Relaxed structures from a DFT study of atomic O adsorbed on amorphous SiO2 with 4.1 Si-CH3 per nm²

They can include metastable forms and reference structures, such as a clean host or a free molecule. Learned potentials proposed many of the starting structures, and made any amorphous part.

A slab (C6H24O55Si29), relaxed in r2SCAN+rVV10 with the first 34 atoms held:
114
Lattice="12.0481 0 0 -0.1842 12.0409 0 0 0 28" pbc="T T F"
H 6.495 8.504 5
H 1.397 2.37 5.221
H 5.891 4.253 5.189
H 11.44 11.547 5.236
O 0.269 11.591 5.618
O 0.771 2.226 5.933
O 8.161 3.645 6.092
H 10.633 4.226 6.212
Si 6.606 3.958 6.436
Si 6.571 8.685 6.449
Si 0.771 0.764 6.654
O 7.192 10.182 6.744
H 2.94 4.14 6.884
Si 9.444 3.98 7.027
O 5.941 2.668 7.147
O 7.549 7.546 7.092
O 5.076 8.57 7.086
O 2.237 0.405 7.21
O 6.488 5.182 7.481
O 9.145 0.083 7.704
O 11.695 0.874 7.784
O 9.067 5.368 7.81
O 3.884 10.753 7.875
O 9.703 2.679 7.951
Si 7.654 6.183 7.968
Si 7.948 10.878 8
Si 3.326 0.06 8.346
Si 10.2 1.178 8.301
Si 4.285 9.267 8.312
O 8.806 9.659 8.647
O 2.967 8.441 8.835
O 6.863 11.426 9.101
O 5.329 9.28 9.562
O 2.308 11.819 9.685
Si 2.996 4.305 8.336
O 2.989 5.899 8.482
O 4.468 1.165 8.658
Si 5.355 2.518 8.664
O 4.366 3.744 8.985
O 1.779 3.629 9.171
O 7.33 6.457 9.526
Si 2.85 7.031 9.597
O 6.517 2.622 9.805
O 10.336 1.089 9.902
Si 9.231 9.487 10.201
O 1.424 6.817 10.343
O 10.709 10.05 10.439
O 11.711 3.274 10.587
O 4.15 7.029 10.583
Si 1.283 3.339 10.689
O 9.05 7.974 10.712
Si 7.107 11.45 10.713
O 9.016 3.141 10.823
Si 10.441 2.336 10.935
Si 4.983 8.4 10.916
Si 7.57 2.404 11.02
Si 7.707 7.097 10.958
Si 2.031 0.319 11.133
O 7.923 0.837 11.062
O 8.211 10.355 11.091
O 1.977 1.954 11.215
O 0.345 11.856 11.366
O 6.428 7.965 11.51
O 1.665 4.595 11.683
Si 1.178 6.156 11.812
O 3.971 9.247 11.85
Si 11.455 10.614 11.756
O 5.896 11.205 11.753
O 8.062 5.994 12.066
O 0.324 9.36 12.208
O 2.805 11.666 12.246
O 10.736 1.777 12.409
O 7.033 2.722 12.522
O 11.732 6.195 12.456
O 1.96 7.207 12.799
Si 3.39 10.309 12.934
O 10.405 11.204 12.862
H 10.402 4.284 13.24
H 8.886 3.476 13.279
Si 1.167 8.553 13.33
H 5.812 5.288 13.447
Si 6.009 11.174 13.417
Si 10.308 0.662 13.507
Si 8.595 5.863 13.603
H 8.312 10.271 13.671
O 8.75 0.991 13.847
C 9.452 4.246 13.772
O 6.216 0.659 13.931
Si 7.331 1.82 13.889
H 7.071 9.037 13.867
O 2.27 9.588 13.864
O 4.573 10.649 13.95
Si 11.334 6.647 14.014
H 5.535 6.94 14.043
O 9.742 6.966 13.99
C 7.323 10.079 14.08
C 5.967 5.968 14.29
O 0.076 8.035 14.4
O 7.348 6.119 14.607
H 0.34 0.702 14.794
H 9.642 3.962 14.805
H 11.963 4.386 14.876
C 11.328 0.824 15.026
H 5.458 5.568 15.168
H 7.362 10.194 15.166
C 11.936 5.407 15.251
C 7.075 2.806 15.42
H 7.467 3.819 15.416
H 11.19 1.8 15.493
H 0.902 5.691 15.54
H 5.998 2.86 15.59
H 11.058 0.057 15.755
H 11.324 5.423 16.156
H 7.509 2.268 16.266

A slab (C6H24O55Si29), relaxed in r2SCAN+rVV10 with the first 34 atoms held:
114
Lattice="12.0481 0 0 -0.1842 12.0409 0 0 0 28" pbc="T T F"
H 6.495 8.504 5
H 1.397 2.37 5.221
H 5.891 4.253 5.189
H 11.44 11.547 5.236
O 0.269 11.591 5.618
O 0.771 2.226 5.933
O 8.161 3.645 6.092
H 10.633 4.226 6.212
Si 6.606 3.958 6.436
Si 6.571 8.685 6.449
Si 0.771 0.764 6.654
O 7.192 10.182 6.744
H 2.94 4.14 6.884
Si 9.444 3.98 7.027
O 5.941 2.668 7.147
O 7.549 7.546 7.092
O 5.076 8.57 7.086
O 2.237 0.405 7.21
O 6.488 5.182 7.481
O 9.145 0.083 7.704
O 11.695 0.874 7.784
O 9.067 5.368 7.81
O 3.884 10.753 7.875
O 9.703 2.679 7.951
Si 7.654 6.183 7.968
Si 7.948 10.878 8
Si 3.326 0.06 8.346
Si 10.2 1.178 8.301
Si 4.285 9.267 8.312
O 8.806 9.659 8.647
O 2.967 8.441 8.835
O 6.863 11.426 9.101
O 5.329 9.28 9.562
O 2.308 11.819 9.685
Si 2.958 4.294 8.344
O 2.964 5.889 8.494
O 4.473 1.159 8.658
Si 5.343 2.523 8.658
O 4.328 3.727 8.988
O 1.73 3.621 9.184
O 7.34 6.463 9.529
Si 2.854 7.031 9.603
O 6.52 2.655 9.777
O 10.288 1.059 9.902
Si 9.265 9.497 10.191
O 1.442 6.811 10.373
O 10.789 9.954 10.382
O 4.161 7.033 10.577
O 11.692 3.174 10.694
Si 1.261 3.308 10.711
O 9.031 8.004 10.73
Si 7.132 11.468 10.711
O 9.002 3.127 10.877
Si 4.982 8.409 10.918
Si 10.39 2.256 10.991
Si 7.523 2.449 11.033
Si 7.699 7.11 10.965
Si 2.042 0.312 11.133
O 7.835 0.88 11.129
O 8.327 10.461 11.073
O 1.997 1.942 11.228
O 0.352 11.837 11.324
O 6.426 7.989 11.512
O 1.648 4.565 11.694
Si 11.595 10.488 11.671
O 5.925 11.131 11.729
Si 1.191 6.13 11.829
O 3.964 9.247 11.854
O 0.566 9.287 12.03
O 8.038 6.026 12.091
O 2.799 11.663 12.257
O 10.584 1.604 12.444
O 11.734 6.205 12.444
O 6.898 2.849 12.481
O 2.006 7.126 12.849
Si 3.405 10.314 12.943
O 10.608 10.952 12.879
H 8.807 3.571 13.328
H 10.335 4.333 13.347
Si 1.251 8.522 13.289
Si 6.034 11.172 13.389
Si 10.491 0.394 13.515
H 8.234 10.01 13.582
Si 8.544 5.956 13.65
O 6.22 0.678 13.831
C 9.367 4.327 13.849
H 6.816 8.994 13.827
Si 7.004 2.064 13.93
O 9.732 7.064 13.942
O 2.312 9.567 13.885
O 4.587 10.689 13.942
O 8.886 0.279 13.975
Si 11.313 6.719 13.974
C 7.251 9.97 14.04
O 0.064 8.117 14.3
O 8.562 1.643 14.424
H 6.217 5.831 14.476
H 0.594 0.861 14.574
C 7.136 6.327 14.789
H 6.949 7.398 14.816
C 11.613 0.744 14.922
H 9.515 4.014 14.881
H 5.425 3.61 14.986
H 11.871 4.485 14.953
H 7.357 10.078 15.121
C 6.332 3.087 15.292
C 11.893 5.527 15.268
H 11.316 1.665 15.427
H 0.874 5.784 15.525
H 11.409 11.971 15.648
H 7.045 3.82 15.662
H 7.366 6.02 15.811
H 6.083 2.414 16.115
H 11.298 5.619 16.179

A slab (C6H24O55Si29), relaxed in r2SCAN+rVV10 with the first 34 atoms held:
114
Lattice="12.0481 0 0 -0.1842 12.0409 0 0 0 28" pbc="T T F"
H 6.495 8.504 5
H 1.397 2.37 5.221
H 5.891 4.253 5.189
H 11.44 11.547 5.236
O 0.269 11.591 5.618
O 0.771 2.226 5.933
O 8.161 3.645 6.092
H 10.633 4.226 6.212
Si 6.606 3.958 6.436
Si 6.571 8.685 6.449
Si 0.771 0.764 6.654
O 7.192 10.182 6.744
H 2.94 4.14 6.884
Si 9.444 3.98 7.027
O 5.941 2.668 7.147
O 7.549 7.546 7.092
O 5.076 8.57 7.086
O 2.237 0.405 7.21
O 6.488 5.182 7.481
O 9.145 0.083 7.704
O 11.695 0.874 7.784
O 9.067 5.368 7.81
O 3.884 10.753 7.875
O 9.703 2.679 7.951
Si 7.654 6.183 7.968
Si 7.948 10.878 8
Si 3.326 0.06 8.346
Si 10.2 1.178 8.301
Si 4.285 9.267 8.312
O 8.806 9.659 8.647
O 2.967 8.441 8.835
O 6.863 11.426 9.101
O 5.329 9.28 9.562
O 2.308 11.819 9.685
Si 2.958 4.294 8.344
O 2.963 5.889 8.494
O 4.473 1.159 8.658
Si 5.343 2.523 8.658
O 4.328 3.727 8.988
O 1.73 3.621 9.184
O 7.341 6.463 9.53
Si 2.853 7.031 9.603
O 6.521 2.655 9.775
O 10.289 1.06 9.902
Si 9.265 9.497 10.192
O 1.442 6.811 10.373
O 10.788 9.956 10.383
O 4.161 7.033 10.577
O 11.692 3.175 10.695
Si 1.262 3.308 10.711
O 9.032 8.004 10.73
Si 7.132 11.469 10.711
O 9.003 3.128 10.877
Si 4.982 8.409 10.917
Si 10.39 2.257 10.992
Si 7.523 2.45 11.032
Si 7.699 7.111 10.965
Si 2.043 0.313 11.133
O 7.838 0.881 11.128
O 8.326 10.46 11.074
O 1.998 1.942 11.228
O 0.353 11.837 11.325
O 6.426 7.99 11.511
O 1.65 4.565 11.694
Si 11.594 10.489 11.672
O 5.925 11.134 11.729
Si 1.192 6.13 11.83
O 3.964 9.247 11.854
O 0.563 9.287 12.032
O 8.037 6.028 12.093
O 2.801 11.663 12.257
O 10.585 1.606 12.444
O 11.736 6.203 12.446
O 6.896 2.849 12.478
O 2.007 7.127 12.848
Si 3.406 10.314 12.943
O 10.607 10.954 12.88
H 8.799 3.575 13.327
Si 1.251 8.522 13.29
H 10.331 4.33 13.35
Si 6.034 11.174 13.389
Si 10.488 0.396 13.516
H 8.236 10.014 13.581
Si 8.544 5.96 13.652
O 6.217 0.68 13.832
H 6.819 8.997 13.828
Si 7 2.067 13.929
C 9.362 4.328 13.851
O 9.734 7.065 13.943
O 2.312 9.568 13.885
O 4.588 10.689 13.942
O 8.883 0.282 13.973
Si 11.315 6.718 13.976
C 7.253 9.974 14.04
O 0.066 8.117 14.302
O 8.558 1.645 14.423
H 6.216 5.848 14.479
H 0.589 0.856 14.582
C 7.14 6.333 14.794
H 6.962 7.406 14.831
C 11.606 0.747 14.926
H 9.506 4.013 14.883
H 5.419 3.617 14.971
H 11.849 4.485 14.975
H 7.359 10.082 15.12
C 6.322 3.093 15.286
C 11.896 5.53 15.272
H 11.313 1.674 15.423
H 0.887 5.771 15.506
H 7.032 3.825 15.66
H 11.393 11.979 15.657
H 7.368 6.016 15.814
H 6.063 2.422 16.107
H 11.322 5.648 16.194
